Relaxed crystal structures

YPa2C3 (I4/mmm), relaxed in r2SCAN:
{"group": "I4/mmm", "cell": {"a": 3.621, "c": 15.109}, "sites": [["Y", "2a", 0, 0, 0], ["Pa", "4e", 0, 0, 0.336], ["C", "2b", 0, 0, 0.5], ["C", "4e", 0, 0, 0.1731]]}

YU2C3 (I4/mmm), relaxed in r2SCAN:
{"group": "I4/mmm", "cell": {"a": 3.611, "c": 14.661}, "sites": [["Y", "2a", 0, 0, 0], ["U", "4e", 0, 0, 0.3356], ["C", "2b", 0, 0, 0.5], ["C", "4e", 0, 0, 0.1766]]}

YU2C3 (I4/mmm), no spin, relaxed in r2SCAN:
{"group": "I4/mmm", "cell": {"a": 3.573, "c": 14.523}, "sites": [["Y", "2a", 0, 0, 0], ["U", "4e", 0, 0, 0.3359], ["C", "2b", 0, 0, 0.5], ["C", "4e", 0, 0, 0.1762]]}

YPaC2 (I41/amd), relaxed in r2SCAN:
{"group": "I4_1/amd", "origin": 1, "cell": {"a": 5.088, "c": 10.298}, "sites": [["Pa", "4a", 0, 0, 0], ["Y", "4b", 0, 0, 0.5], ["C", "8e", 0, 0, 0.234]]}

YPaC3 (P4/mmm), relaxed in r2SCAN:
{"group": "P4/mmm", "cell": {"a": 3.521, "c": 6.119}, "sites": [["Pa", "1a", 0, 0, 0], ["Y", "1d", 0.5, 0.5, 0.5], ["C", "1c", 0.5, 0.5, 0], ["C", "2g", 0, 0, 0.3915]]}

Y2Pa3C7 (I4/mmm), relaxed in r2SCAN:
{"group": "I4/mmm", "cell": {"a": 3.6, "c": 28.243}, "sites": [["Pa", "2a", 0, 0, 0], ["Pa", "4e", 0, 0, 0.4101], ["Y", "4e", 0, 0, 0.1944], ["C", "2b", 0, 0, 0.5], ["C", "4e", 0, 0, 0.0887], ["C", "4e", 0, 0, 0.2782], ["C", "4e", 0, 0, 0.3244]]}

Y2Pa3C7 (I4/mmm), relaxed in r2SCAN:
{"group": "I4/mmm", "cell": {"a": 3.528, "c": 29.823}, "sites": [["Pa", "2a", 0, 0, 0], ["Pa", "4e", 0, 0, 0.205], ["Y", "4e", 0, 0, 0.4006], ["C", "2b", 0, 0, 0.5], ["C", "4e", 0, 0, 0.08], ["C", "4e", 0, 0, 0.1249], ["C", "4e", 0, 0, 0.2862]]}

YPaC3 (P4/nmm), relaxed in r2SCAN:
{"group": "P4/nmm", "origin": 2, "cell": {"a": 3.561, "c": 12.004}, "sites": [["Pa", "2c", 0.25, 0.25, 0.1109], ["Y", "2c", 0.25, 0.25, 0.6177], ["C", "2c", 0.25, 0.25, 0.315], ["C", "2c", 0.25, 0.25, 0.4247], ["C", "2c", 0.25, 0.25, 0.9123]]}

YPa2C3 (I41/amd), relaxed in r2SCAN:
{"group": "I4_1/amd", "origin": 1, "cell": {"a": 5.097, "c": 30.616}, "sites": [["Pa", "4a", 0, 0, 0], ["Pa", "4b", 0, 0, 0.5], ["Pa", "8e", 0, 0, 0.3338], ["Y", "8e", 0, 0, 0.1664], ["C", "8e", 0, 0, 0.0789], ["C", "8e", 0, 0, 0.2542], ["C", "8e", 0, 0, 0.4176]]}

Y3Pa4C10 (I4/mmm), relaxed in r2SCAN:
{"group": "I4/mmm", "cell": {"a": 3.554, "c": 41.37}, "sites": [["Y", "2a", 0, 0, 0], ["Y", "4e", 0, 0, 0.2846], ["Pa", "4e", 0, 0, 0.1375], ["Pa", "4e", 0, 0, 0.4268], ["C", "4e", 0, 0, 0.0798], ["C", "4e", 0, 0, 0.1969], ["C", "4e", 0, 0, 0.2286], ["C", "4e", 0, 0, 0.3681], ["C", "4e", 0, 0, 0.4837]]}

Y4HfC9 (I4/mmm), relaxed in r2SCAN:
{"group": "I4/mmm", "cell": {"a": 3.589, "c": 29.549}, "sites": [["Hf", "2a", 0, 0, 0], ["Y", "4e", 0, 0, 0.1996], ["Y", "4e", 0, 0, 0.411], ["C", "2b", 0, 0, 0.5], ["C", "4e", 0, 0, 0.0747], ["C", "4e", 0, 0, 0.1184], ["C", "4e", 0, 0, 0.2832], ["C", "4e", 0, 0, 0.327]]}

Y3Pa4C10 (C2/m), relaxed in r2SCAN:
{"group": "C2/m", "cell": {"a": 6.534, "b": 3.631, "c": 21.665, "beta": 89.61}, "sites": [["Y", "2a", 0, 0, 0], ["Y", "4i", 0.1182, 0, 0.4222], ["Pa", "4i", 0.7713, 0, 0.1566], ["Pa", "4i", 0.4435, 0, 0.2908], ["C", "4i", 0.311, 0, 0.0603], ["C", "4i", 0.4713, 0, 0.0967], ["C", "4i", 0.1185, 0, 0.2223], ["C", "4i", 0.7681, 0, 0.3477], ["C", "4i", 0.4217, 0, 0.4821]]}

Y3Pa4C10 (I4/mmm), relaxed in r2SCAN:
{"group": "I4/mmm", "cell": {"a": 3.524, "c": 42.065}, "sites": [["Y", "2a", 0, 0, 0], ["Y", "4e", 0, 0, 0.1432], ["Pa", "4e", 0, 0, 0.2819], ["Pa", "4e", 0, 0, 0.4272], ["C", "4e", 0, 0, 0.0726], ["C", "4e", 0, 0, 0.2243], ["C", "4e", 0, 0, 0.3388], ["C", "4e", 0, 0, 0.3706], ["C", "4e", 0, 0, 0.4842]]}
